Relaxed surfaces of TlBO2 (P41)

Miller indices refer to the conventional cell with roughly a = 7.4 Å, c = 9.4 Å. A slab's termination, or an adsorbate's site, needn't be the most stable one. Unless it was free, the lattice is the bulk crystal's, which may come from another functional.

A (100) slab (16 B, 32 O and 16 Tl atoms), relaxed in r2SCAN:
64
Lattice="7.4224 0 0 0 9.3813 0 0 0 29.856" pbc="T T F"
Tl 5.063 4.826 7.09
O 4.544 7.008 7.279
B 4.188 7.097 8.56
O 3.893 8.281 9.202
O 4.166 5.917 9.345
Tl 7.364 6.955 9.291
Tl 5.383 1.128 9.409
Tl 1.916 3.804 9.615
O 1.905 8.172 10.591
B 3.383 8.304 10.575
O 7.128 9.034 10.58
B 4.37 5.933 10.804
B 1.024 9.219 10.817
O 5.826 5.748 11.089
O 3.809 0.187 11.172
O 3.353 2.535 11.176
O 1.533 1.031 11.298
O 0.287 4.302 11.418
B 6.375 4.511 11.362
O 3.578 4.871 11.421
O 3.955 7.212 11.374
B 2.956 1.241 11.689
O 5.522 3.45 11.651
B 4.062 3.577 11.882
Tl 0.11 2.348 12.95
Tl 2.045 6.247 12.925
Tl 5.474 8.488 12.907
O 3.047 1.226 13.175
O 3.813 3.478 13.356
B 3.422 2.303 13.972
O 4.07 6.857 14.544
Tl 5.559 4.868 14.607
Tl 1.863 0.177 15.249
O 3.352 2.166 15.312
B 4 6.994 15.884
O 3.609 8.169 16.5
O 4.375 5.917 16.681
Tl 5.377 1.556 16.931
Tl 1.948 3.798 16.949
Tl 7.312 7.039 16.906
B 3.361 8.267 17.974
B 4.466 5.932 18.167
O 1.9 8.14 18.205
O 3.845 0.18 18.435
O 7.135 8.993 18.438
O 3.467 2.521 18.482
B 1.047 9.202 18.494
O 5.889 5.722 18.558
O 3.613 4.878 18.684
O 4.069 7.225 18.68
O 1.596 1.057 18.767
B 6.398 4.529 19.039
B 3.052 1.242 19.052
O 5.517 3.481 19.265
B 4.039 3.614 19.281
O 0.294 4.343 19.276
Tl 5.506 8.494 20.241
Tl 2.039 5.819 20.447
O 3.257 1.226 20.511
Tl 0.059 2.265 20.565
O 3.529 3.591 20.654
B 3.234 2.406 21.296
O 2.878 2.318 22.577
Tl 2.36 0.135 22.766

A (101) slab (16 B, 32 O and 16 Tl atoms), relaxed in r2SCAN with the first 25 atoms held:
64
Lattice="7.4224 0 0 0 11.9625 0 0 0 25.8358" pbc="T T F"
O 5.533 7.463 11.017
B 4.058 7.462 11.209
Tl 0.187 5.809 11.261
O 0.306 8.245 11.409
Tl 7.235 11.677 11.404
Tl 1.947 2.646 11.48
B 6.402 8.454 11.471
O 3.6 8.749 11.703
O 3.704 0.805 11.791
B 4.409 9.95 11.845
B 3.424 5.124 11.9
O 5.849 9.606 12.007
O 3.718 6.436 12.233
O 3.342 4.143 12.815
B 3.364 0.044 13.025
O 3.998 10.698 13.021
O 1.889 11.82 13.07
Tl 1.988 8.843 13.623
O 7.117 0.419 13.741
Tl 5.434 2.71 13.814
B 1.021 0.527 13.931
Tl 5.476 6.557 14.096
O 3.822 0.821 14.164
O 1.573 1.313 14.928
Tl 5.445 10.689 15.069
O 4.011 3.204 7.291
Tl 2.509 1.331 7.618
O 1.861 4.012 7.825
B 3.27 4.196 7.798
Tl 6.209 2.625 8.028
Tl 5.734 6.927 8.202
O 7.074 4.842 8.298
O 3.766 5.362 8.34
B 0.988 4.967 8.375
Tl 5.588 11.038 8.49
O 1.564 6.022 9.056
O 4.122 0.84 9.422
B 2.981 5.878 9.501
Tl 1.877 9.083 9.697
O 3.454 7.17 9.909
B 4.005 0.191 10.607
O 3.075 4.875 10.563
O 4.275 10.781 10.604
O 3.882 8.026 14.941
Tl 1.446 4.07 15.193
B 3.025 1.294 15.286
O 3.463 2.654 15.59
B 3.394 7.434 16.091
O 3.203 0.41 16.449
O 2.124 7.475 16.496
O 4.422 6.753 16.826
O 5.473 2.833 16.905
B 4.022 3.045 16.901
O 3.686 4.495 17.06
B 4.666 5.446 17.106
Tl 1.313 10.64 17.059
B 6.418 3.767 17.249
O 0.311 3.523 17.397
O 5.98 5.11 17.37
B 2.906 0.998 17.693
O 3.358 2.275 17.955
Tl 1.378 6.042 18.238
O 2.096 0.356 18.553
Tl 1.199 2.474 19.499
